Relaxed structures: P42/mnm MgF2(100) on P-4m2 HgCdTe2(001) [zincblende (100)]

6 cells of MgF2(100) on 4 of HgCdTe2(001), with [010] along [010]; the film is strained by +1.5% and +0.5% in the plane and −0.9% along its normal. The learned potential PET-MAD placed the film on the substrate, for up to three pairs of terminations. DFT then relaxed up to 6 Å on each side of the interface, with the rest of the substrate held and the rest of the film rigid, and the same atoms of each slab alone.

The interface (16 Cd, 96 F, 16 Hg, 48 Mg and 32 Te atoms), relaxed in r2SCAN+rVV10:
208
Lattice="0 9.2178 0 -9.2178 0 0 0 0 57.6" pbc="T T F"
Hg 0.001 0.001 7.184
Hg -4.608 4.61 7.184
Te -4.607 1.976 7.291
Te -0.002 2.632 7.302
Te -9.216 6.585 7.291
Te -4.611 7.241 7.302
Cd -6.909 2.296 8.992
Cd -2.306 2.296 8.995
Cd -6.915 6.905 8.995
Cd -2.3 6.905 8.992
Te -6.902 4.601 10.627
Te -2.317 4.601 10.626
Te -6.925 9.21 10.626
Te -2.294 9.21 10.627
Hg -4.609 0 12.274
Hg 0 0 12.274
Hg -4.609 4.609 12.274
Hg 0 4.609 12.274
Te -4.609 2.304 13.92
Te 0 2.304 13.92
Te -4.609 6.913 13.92
Te 0 6.913 13.92
Cd -6.913 2.304 15.552
Cd -2.304 2.304 15.552
Cd -6.913 6.913 15.552
Cd -2.304 6.913 15.552
Te -6.913 0 17.183
Te -2.304 0 17.183
Te -6.913 4.609 17.183
Te -2.304 4.609 17.183
Hg -4.609 0 18.829
Hg 0 0 18.829
Hg -4.609 4.609 18.829
Hg 0 4.609 18.829
Te -4.609 2.304 20.475
Te 0 2.304 20.475
Te -4.609 6.913 20.475
Te 0 6.913 20.475
Cd -6.913 2.304 22.107
Cd -2.304 2.304 22.107
Cd -6.913 6.913 22.107
Cd -2.304 6.913 22.107
Te -6.913 0 23.739
Te -2.304 0 23.739
Te -6.913 4.609 23.739
Te -2.304 4.609 23.739
Hg -4.609 0 25.384
Hg 0 0 25.384
Hg -4.609 4.609 25.384
Hg 0 4.609 25.384
Te -4.602 2.286 27.029
Te -0.016 2.321 27.019
Te -4.596 6.93 27.019
Te -0.009 6.895 27.028
Cd -6.93 2.346 28.661
Cd -2.299 2.374 28.698
Cd -6.9 6.955 28.661
Cd -2.312 6.983 28.698
Te -7.292 0.018 30.311
Te -6.538 4.627 30.31
Te -1.984 0.044 30.366
Te -2.627 4.653 30.365
Hg -4.638 0.108 30.507
Hg -9.191 4.718 30.507
F -0.709 2.421 32.407
F -3.88 7.027 32.409
F -3.886 2.258 32.478
F -0.703 6.867 32.476
F -6.913 2.247 32.579
F -6.892 6.857 32.578
Mg -2.306 3.015 33.325
Mg -2.283 7.624 33.324
Mg -5.382 3.015 33.418
Mg -8.425 7.624 33.416
Mg -8.432 2.999 33.456
Mg -5.374 7.608 33.458
F -6.911 4.085 34.239
F -3.833 4.077 34.19
F -0.762 4.073 34.224
F -6.896 8.694 34.239
F -3.827 8.682 34.225
F -0.756 8.686 34.189
F -2.285 1.715 34.799
F -2.304 6.324 34.799
F -8.452 1.704 34.876
F -5.364 1.727 34.874
F -8.442 6.336 34.872
F -5.355 6.313 34.877
Mg -6.9 0.765 35.716
Mg -3.823 0.771 35.69
Mg -0.768 0.754 35.695
Mg -6.906 5.373 35.716
Mg -3.82 5.363 35.696
Mg -0.766 5.38 35.689
F -8.447 4.436 36.579
F -5.362 4.428 36.576
F -2.293 4.441 36.573
F -8.444 9.037 36.576
F -5.36 9.044 36.579
F -2.295 9.05 36.573
F -6.905 2.14 37.116
F -3.823 2.142 37.104
F -0.764 2.136 37.106
F -6.902 6.748 37.116
F -3.825 6.745 37.107
F -0.765 6.751 37.104
Mg -8.44 3.06 37.996
Mg -5.367 3.06 37.996
Mg -2.294 3.06 37.996
Mg -8.44 7.669 37.996
Mg -5.367 7.669 37.996
Mg -2.294 7.669 37.996
F -6.903 3.965 38.891
F -3.83 3.965 38.891
F -0.758 3.965 38.891
F -6.903 8.574 38.891
F -3.83 8.574 38.891
F -0.758 8.574 38.891
F -8.439 1.661 39.373
F -5.367 1.661 39.373
F -2.294 1.661 39.373
F -8.439 6.27 39.373
F -5.367 6.27 39.373
F -2.294 6.27 39.373
Mg -6.903 0.756 40.268
Mg -3.831 0.756 40.268
Mg -0.758 0.756 40.268
Mg -6.903 5.365 40.268
Mg -3.831 5.365 40.268
Mg -0.758 5.365 40.268
F -8.439 4.46 41.163
F -5.367 4.46 41.163
F -2.294 4.46 41.163
F -8.439 9.069 41.163
F -5.367 9.069 41.163
F -2.294 9.069 41.163
F -6.903 2.155 41.645
F -3.831 2.155 41.645
F -0.758 2.155 41.645
F -6.903 6.764 41.645
F -3.831 6.764 41.645
F -0.758 6.764 41.645
Mg -8.44 3.06 42.54
Mg -5.367 3.06 42.54
Mg -2.294 3.06 42.54
Mg -8.44 7.669 42.54
Mg -5.367 7.669 42.54
Mg -2.294 7.669 42.54
F -6.903 3.965 43.435
F -3.83 3.965 43.435
F -0.758 3.965 43.435
F -6.903 8.574 43.435
F -3.83 8.574 43.435
F -0.758 8.574 43.435
F -8.439 1.661 43.918
F -5.367 1.661 43.918
F -2.294 1.661 43.918
F -8.439 6.27 43.918
F -5.367 6.27 43.918
F -2.294 6.27 43.918
Mg -6.903 0.756 44.813
Mg -3.831 0.756 44.813
Mg -0.758 0.756 44.813
Mg -6.903 5.365 44.813
Mg -3.831 5.365 44.813
Mg -0.758 5.365 44.813
F -8.439 4.45 45.708
F -5.367 4.45 45.708
F -2.294 4.45 45.708
F -8.439 9.059 45.708
F -5.367 9.059 45.708
F -2.294 9.059 45.708
F -6.904 2.138 46.217
F -3.831 2.138 46.217
F -0.758 2.138 46.217
F -6.904 6.747 46.217
F -3.831 6.747 46.217
F -0.758 6.747 46.217
Mg -8.441 3.061 47.101
Mg -5.368 3.061 47.101
Mg -2.295 3.061 47.101
Mg -8.441 7.67 47.101
Mg -5.368 7.67 47.101
Mg -2.295 7.67 47.101
F -6.904 4.002 47.979
F -3.831 4.002 47.979
F -0.759 4.002 47.979
F -6.904 8.611 47.979
F -3.831 8.611 47.979
F -0.759 8.611 47.979
F -8.44 1.762 48.573
F -5.367 1.762 48.573
F -2.295 1.762 48.573
F -8.44 6.37 48.573
F -5.367 6.37 48.573
F -2.295 6.37 48.573
Mg -6.904 0.693 49.423
Mg -3.831 0.693 49.423
Mg -0.759 0.693 49.423
Mg -6.904 5.302 49.423
Mg -3.831 5.302 49.423
Mg -0.759 5.302 49.423
F -8.441 0.105 50.394
F -5.368 0.105 50.394
F -2.295 0.105 50.394
F -8.441 4.714 50.394
F -5.368 4.714 50.394
F -2.295 4.714 50.394

The strained slab of P42/mnm MgF2(100) alone (96 F and 48 Mg atoms), relaxed in r2SCAN+rVV10:
144
Lattice="0 9.2178 0 -9.2178 0 0 0 0 32" pbc="T T F"
F -6.903 2.387 7.031
F -3.83 2.386 7.031
F -0.758 2.387 7.031
F -6.903 6.995 7.031
F -3.83 6.995 7.031
F -0.757 6.995 7.031
Mg -8.439 2.992 7.982
Mg -5.367 2.992 7.982
Mg -2.294 2.992 7.982
Mg -8.439 7.601 7.982
Mg -5.366 7.601 7.982
Mg -2.294 7.601 7.982
F -6.903 4.064 8.83
F -3.83 4.064 8.83
F -0.758 4.064 8.83
F -6.903 8.673 8.83
F -3.83 8.672 8.83
F -0.758 8.673 8.829
F -8.439 1.696 9.43
F -5.367 1.696 9.43
F -2.294 1.696 9.429
F -8.439 6.305 9.43
F -5.366 6.305 9.43
F -2.294 6.305 9.43
Mg -6.903 0.754 10.296
Mg -3.83 0.754 10.296
Mg -0.758 0.754 10.296
Mg -6.903 5.363 10.296
Mg -3.83 5.363 10.296
Mg -0.757 5.363 10.296
F -8.439 4.44 11.186
F -5.366 4.439 11.186
F -2.294 4.439 11.186
F -8.439 9.049 11.186
F -5.367 9.048 11.185
F -2.294 9.048 11.186
F -6.903 2.139 11.698
F -3.83 2.139 11.698
F -0.757 2.139 11.698
F -6.903 6.747 11.699
F -3.83 6.748 11.698
F -0.757 6.748 11.698
Mg -8.439 3.054 12.592
Mg -5.366 3.054 12.592
Mg -2.294 3.054 12.592
Mg -8.439 7.663 12.592
Mg -5.366 7.663 12.592
Mg -2.294 7.663 12.592
F -6.902 3.959 13.487
F -3.83 3.959 13.487
F -0.757 3.959 13.487
F -6.902 8.568 13.487
F -3.83 8.568 13.487
F -0.757 8.568 13.487
F -8.439 1.655 13.969
F -5.366 1.655 13.969
F -2.294 1.655 13.969
F -8.439 6.264 13.969
F -5.366 6.264 13.969
F -2.294 6.264 13.969
Mg -6.903 0.75 14.864
Mg -3.83 0.75 14.864
Mg -0.757 0.75 14.864
Mg -6.903 5.359 14.864
Mg -3.83 5.359 14.864
Mg -0.757 5.359 14.864
F -8.439 4.454 15.759
F -5.366 4.454 15.759
F -2.294 4.454 15.759
F -8.439 9.062 15.759
F -5.366 9.062 15.759
F -2.294 9.062 15.759
F -6.903 2.149 16.241
F -3.83 2.149 16.241
F -0.757 2.149 16.241
F -6.903 6.758 16.241
F -3.83 6.758 16.241
F -0.757 6.758 16.241
Mg -8.439 3.054 17.136
Mg -5.366 3.054 17.136
Mg -2.294 3.054 17.136
Mg -8.439 7.663 17.136
Mg -5.366 7.663 17.136
Mg -2.294 7.663 17.136
F -6.902 3.959 18.031
F -3.83 3.959 18.031
F -0.757 3.959 18.031
F -6.902 8.568 18.031
F -3.83 8.568 18.031
F -0.757 8.568 18.031
F -8.439 1.655 18.514
F -5.366 1.655 18.514
F -2.294 1.655 18.514
F -8.439 6.264 18.514
F -5.366 6.264 18.514
F -2.294 6.264 18.514
Mg -6.903 0.75 19.408
Mg -3.83 0.75 19.408
Mg -0.757 0.75 19.408
Mg -6.903 5.359 19.408
Mg -3.83 5.359 19.408
Mg -0.757 5.359 19.408
F -8.439 4.444 20.303
F -5.366 4.444 20.303
F -2.293 4.444 20.303
F -8.439 9.053 20.303
F -5.366 9.053 20.303
F -2.293 9.053 20.303
F -6.903 2.132 20.812
F -3.83 2.132 20.812
F -0.758 2.132 20.812
F -6.903 6.741 20.812
F -3.83 6.741 20.812
F -0.758 6.741 20.812
Mg -8.44 3.055 21.697
Mg -5.367 3.055 21.697
Mg -2.295 3.055 21.697
Mg -8.44 7.664 21.697
Mg -5.367 7.664 21.697
Mg -2.295 7.664 21.697
F -6.903 3.996 22.575
F -3.831 3.996 22.575
F -0.758 3.996 22.575
F -6.903 8.604 22.575
F -3.831 8.604 22.575
F -0.758 8.604 22.575
F -8.439 1.755 23.169
F -5.367 1.755 23.169
F -2.294 1.755 23.169
F -8.439 6.364 23.169
F -5.367 6.364 23.169
F -2.294 6.364 23.169
Mg -6.903 0.687 24.018
Mg -3.831 0.687 24.018
Mg -0.758 0.687 24.018
Mg -6.903 5.296 24.018
Mg -3.831 5.296 24.018
Mg -0.758 5.296 24.018
F -8.44 0.099 24.99
F -5.367 0.099 24.99
F -2.295 0.099 24.99
F -8.44 4.708 24.99
F -5.367 4.708 24.99
F -2.295 4.708 24.99
